Relaxed structures from a DFT study of one impact of a neutral 50 eV Ar atom on Si(100)-(2×1), with one Cl on each dimer atom; on a line that passes 1.76 Å from Cl 1.9 Å above the top and 0.50 Å from Cl 1.9 Å above the top

They can include metastable forms, forms that only their symmetry keeps from distorting, and reference structures, such as a clean host or a free molecule. Many lattices were held, and may come from another functional. Learned potentials proposed many of the starting structures, and made any amorphous part.

A slab after an impact (16 Cl, 32 H and 144 Si atoms), relaxed in r2SCAN with the first 64 atoms held:
192
Lattice="10.8715 10.8715 0 -10.8715 10.8715 0 0 0 27.6" pbc="T T F"
H 0.805 0.805 2.004
H 1.913 1.913 2.004
H -1.914 3.522 2
H 3.523 3.523 2.004
H -0.804 4.632 2
H 4.63 4.63 2.004
H -4.63 6.241 2.004
H 0.804 6.24 2
H 6.241 6.241 2.004
H -3.523 7.348 2.004
H 1.914 7.35 2
H 7.348 7.348 2.004
H -7.35 8.958 2
H -1.913 8.959 2.004
H 3.522 8.958 2
H 8.959 8.959 2.004
H -6.24 10.068 2
H -0.805 10.066 2.004
H 4.632 10.068 2
H 10.066 10.066 2.004
H -4.632 11.675 2
H 0.805 11.677 2.004
H 6.24 11.675 2
H -3.522 12.786 2
H 1.913 12.784 2.004
H 7.35 12.786 2
H -1.914 14.393 2
H 3.523 14.395 2.004
H -0.804 15.503 2
H 4.63 15.502 2.004
H 0.804 17.111 2
H 1.914 18.221 2
Si 0 0 2.927
Si -2.718 2.718 2.927
Si 2.718 2.718 2.927
Si -5.436 5.436 2.927
Si 0 5.436 2.927
Si 5.436 5.436 2.927
Si -8.154 8.154 2.927
Si -2.718 8.154 2.927
Si 2.718 8.154 2.927
Si 8.154 8.154 2.927
Si -5.436 10.872 2.927
Si 0 10.872 2.927
Si 5.436 10.872 2.927
Si -2.718 13.589 2.927
Si 2.718 13.589 2.927
Si 0 16.307 2.927
Si -1.359 1.359 4.286
Si -4.077 4.077 4.286
Si 1.359 4.077 4.286
Si -6.795 6.795 4.286
Si -1.359 6.795 4.286
Si 4.077 6.795 4.286
Si -9.513 9.513 4.286
Si -4.077 9.513 4.286
Si 1.359 9.513 4.286
Si 6.795 9.513 4.286
Si -6.795 12.231 4.286
Si -1.359 12.231 4.286
Si 4.077 12.231 4.286
Si -4.077 14.948 4.286
Si 1.359 14.948 4.286
Si -1.359 17.666 4.286
Si -0.008 2.726 5.647
Si -2.72 5.439 5.632
Si 2.699 5.456 5.644
Si 5.454 8.141 5.649
Si -0.025 8.159 5.646
Si -8.153 10.871 5.613
Si -2.703 10.862 5.641
Si 2.726 10.86 5.63
Si 8.143 10.878 5.647
Si -5.442 13.608 5.597
Si 5.435 13.606 5.648
Si -2.697 16.287 5.634
Si 2.732 16.288 5.646
Si -0.009 19.024 5.607
Si -5.432 8.147 5.651
Si 0.019 13.571 5.655
Si -4.056 12.284 6.918
Si 1.32 17.641 6.934
Si -1.386 4.093 7.003
Si -4.072 6.776 7.014
Si 1.314 6.807 7.01
Si -6.816 9.52 6.973
Si -1.388 9.483 7.047
Si 4.074 9.507 6.987
Si -9.501 12.218 6.965
Si 1.382 12.196 7.016
Si 6.78 12.25 7.008
Si -1.336 14.941 7.005
Si -6.771 14.967 6.952
Si -4.024 17.65 6.992
Si -1.358 20.362 6.966
Si 4.106 14.965 7.05
Si -5.437 10.97 8.225
Si 2.725 2.749 8.272
Si 2.701 8.157 8.337
Si 5.441 10.851 8.344
Si 10.862 10.861 8.293
Si -2.721 13.594 8.339
Si -5.398 16.293 8.319
Si 2.627 19.018 8.261
Si -2.754 2.763 8.371
Si -5.416 5.489 8.448
Si -0.074 5.472 8.382
Si -2.783 8.128 8.435
Si 0.029 10.808 8.379
Si 2.784 13.531 8.369
Si 0.019 16.305 8.361
Si -2.643 18.979 8.362
Si 1.354 4.075 9.604
Si 4.094 6.787 9.609
Si 6.828 9.475 9.626
Si -4.228 9.58 9.642
Si 9.511 12.217 9.608
Si -6.768 12.294 9.627
Si 1.427 14.932 9.639
Si -6.856 6.931 9.684
Si -1.372 12.19 9.652
Si -4.016 14.992 9.733
Si 1.312 20.356 9.669
Si 1.388 9.471 9.798
Si 4.116 12.168 9.79
Si 6.781 14.947 9.845
Si -1.28 17.652 9.806
Si -1.416 6.79 9.863
Si -6.186 8.949 10.811
Si 0.11 2.599 10.903
Si 2.743 5.411 10.91
Si 5.478 8.103 10.941
Si -7.964 10.706 10.852
Si 8.232 10.793 10.936
Si 0.025 13.566 10.923
Si -2.752 10.77 10.99
Si 2.817 16.271 11.002
Si -5.42 13.64 11.053
Si 0.05 8.094 11.195
Si 2.772 10.802 11.189
Si 5.51 13.466 11.197
Si -2.707 16.349 11.18
Si 0.083 19.016 11.216
Si -2.705 5.361 11.291
Si -9.395 12.083 12.316
Si -3.868 12.367 12.272
Si -1.182 3.882 12.421
Si 4.078 4.139 12.369
Si 4.226 9.401 12.439
Si 9.412 9.443 12.447
Si -1.372 9.512 12.447
Si 6.955 12.045 12.443
Si 1.32 12.245 12.378
Si -1.242 14.921 12.367
Si 4.095 14.872 12.444
Si 1.474 6.65 12.455
Si 6.822 6.943 12.466
Si 1.526 17.534 12.483
Si -5.747 8.107 12.862
Si -3.97 6.52 13.023
Si 2.358 3.045 13.514
Si 10.503 11.212 13.537
Si 0.645 4.755 13.617
Si 5.021 5.921 13.592
Si 3.278 7.603 13.617
Si 6.102 10.204 13.649
Si -0.476 11.372 13.609
Si 8.799 12.941 13.607
Si -2.107 13.149 13.602
Si 2.218 14.019 13.615
Si 0.539 15.758 13.621
Si 7.812 8.51 13.943
Cl -5.154 11.472 13.906
Si 3.352 17.94 13.947
Si -2.633 8.254 14.003
Si 5.071 16.267 14.072
Si -4.628 9.351 14.463
Cl -7.951 13.379 15.431
Cl -10.716 10.737 15.481
Cl 5.443 10.88 15.504
Cl -2.741 13.549 15.516
Cl -5.407 16.268 15.539
Cl -2.473 2.521 15.579
Cl 0.325 5.021 15.636
Cl 2.764 8.069 15.565
Cl -0.024 10.971 15.576
Cl 2.595 13.48 15.566
Cl 0.008 16.216 15.561
Cl -1.521 7.829 15.665
Cl 2.782 18.833 15.711
Cl 5.436 15.416 15.903
Cl -5.073 9.442 16.445
